Relaxed point defects in Ba2Sc2O5 (Cmmm)

Each is one defect in a periodic cell, named by the atoms that it adds and removes. Nearby atoms may have rearranged, and its site needn't be the most stable one. Unless it was free, the lattice is the bulk crystal's, which may come from another functional.

One interstitial He atom (Ba12HeO30Sc12), relaxed in r2SCAN with the lattice free:
55
Lattice="0 -8.4925 0 -8.3855 0 -3.9616 8.3859 -16.985 -7.9239" pbc="T T T"
O 2.562 -21.247 -9.912
Ba 0 -19.153 -9.905
O -1.6 -17 -9.905
O 1.601 -17 -9.904
Ba 0 -14.847 -9.905
O 6.292 -23.368 -7.925
He 4.193 -21.257 -7.924
Sc 6.425 -21.246 -7.927
O 2.1 -19.127 -7.924
O 6.286 -19.127 -7.924
Sc -2.207 -17 -7.923
Sc 2.209 -16.999 -7.924
O 4.193 -16.998 -7.924
Sc 6.178 -16.999 -7.924
O -2.102 -14.879 -7.922
O 2.094 -14.875 -7.923
Sc -1.99 -12.754 -7.919
O -0.011 -12.753 -7.913
Sc 1.961 -12.754 -7.921
O -2.101 -10.629 -7.921
Ba 4.194 -19.096 -5.935
O 1.604 -17.001 -5.944
Ba 0.001 -14.851 -5.939
Ba 4.194 -14.905 -5.934
O -5.782 -12.754 -5.945
O -2.603 -12.754 -5.94
O 2.568 -12.754 -5.932
O 5.824 -12.754 -5.935
Ba 0 -10.657 -5.939
Ba -4.193 -10.604 -5.943
O -1.598 -8.507 -5.943
Ba -4.193 -6.412 -5.943
O 2.097 -14.88 -3.961
Sc -1.982 -12.754 -3.964
O 0 -12.754 -3.962
Sc 1.983 -12.754 -3.959
O -2.094 -10.628 -3.964
O 2.095 -10.628 -3.959
Sc -6.178 -8.508 -3.963
O -4.192 -8.508 -3.952
Sc -2.207 -8.508 -3.963
Sc 2.207 -8.508 -3.961
O 4.193 -8.508 -3.971
O -6.284 -6.387 -3.964
O -2.096 -6.388 -3.963
Sc -6.395 -4.261 -3.966
O -6.284 -2.136 -3.964
Ba 0 -10.657 -1.984
O -1.603 -8.508 -1.98
O 1.599 -8.507 -1.981
Ba -4.193 -6.413 -1.99
Ba -0.001 -6.358 -1.984
O -2.568 -4.262 -1.992
Ba -4.193 -2.111 -1.989
O 0.011 -4.26 -0.011
